Relaxed point defects in Ti2CN (P4/mmm)

Each is one defect in a periodic cell, named by the atoms that it adds and removes. Nearby atoms may have rearranged, and its site needn't be the most stable one. Unless it was free, the lattice is the bulk crystal's, which may come from another functional.

One interstitial He atom (C16HeN16Ti32), relaxed in r2SCAN with the lattice free:
65
Lattice="-6.1056 -6.0738 0 0 -6.0738 8.5491 0 24.2952 -17.0982" pbc="T T T"
C -6.103 15.18 -14.937
Ti -4.579 16.691 -14.922
C -3.037 18.219 -14.946
Ti -1.501 19.738 -14.898
Ti -6.103 12.154 -12.79
N -4.579 13.664 -12.794
Ti -3.063 15.187 -12.809
N -1.524 16.7 -12.812
Ti -3.037 18.215 -12.809
C -3.039 15.185 -10.679
Ti -1.524 16.693 -10.702
C -6.103 12.149 -10.643
Ti -4.549 13.664 -10.636
Ti -6.103 11.916 -8.552
N -4.309 13.664 -8.572
Ti -6.103 6.145 -8.542
N -4.593 7.59 -8.539
Ti -6.103 9.035 -8.542
Ti -3.135 9.08 -8.543
N -4.587 10.624 -8.539
N -1.514 10.63 -8.539
Ti -2.965 12.174 -8.543
N -1.508 13.664 -8.539
Ti -2.966 15.154 -8.543
N -1.514 16.698 -8.539
Ti -4.579 4.563 -6.373
C -6.103 6.074 -6.387
C -3.063 6.071 -6.397
Ti -1.593 7.59 -6.378
C -3.063 9.109 -6.397
Ti -1.522 10.636 -6.373
Ti -4.6 7.59 -6.349
Ti -6.103 3.047 -4.28
Ti -3.037 3.039 -4.259
N -4.577 4.553 -4.263
N -1.524 4.553 -4.263
Ti -3.063 6.067 -4.259
N -1.526 7.59 -4.28
Ti -4.593 1.516 -2.187
Ti -4.576 4.545 -2.153
Ti -1.524 4.561 -2.153
Ti -1.507 7.59 -2.187
C -6.103 -3.042 -2.094
C -6.103 0 -2.142
C -3.061 -0.004 -2.13
Ti -1.551 1.516 -2.087
C -6.103 3.033 -2.142
C -3.061 3.037 -2.13
C -3.039 6.069 -2.13
Ti -6.103 -2.81 -0.003
N -4.587 -1.518 0.01
Ti -3.135 0.026 0.006
N -1.792 1.516 -0.023
He -6.103 -4.557 0.49
C -6.103 -6.079 2.128
C -6.103 -3.036 2.128
Ti -4.508 -4.558 2.171
C -3.037 -3.039 2.152
Ti -1.522 -1.53 2.176
Ti -6.103 -9.122 4.308
N -4.577 -7.594 4.286
Ti -6.103 -6.088 4.269
N -4.574 -4.558 4.269
N -1.521 -4.558 4.304
Ti -4.576 -7.587 6.396
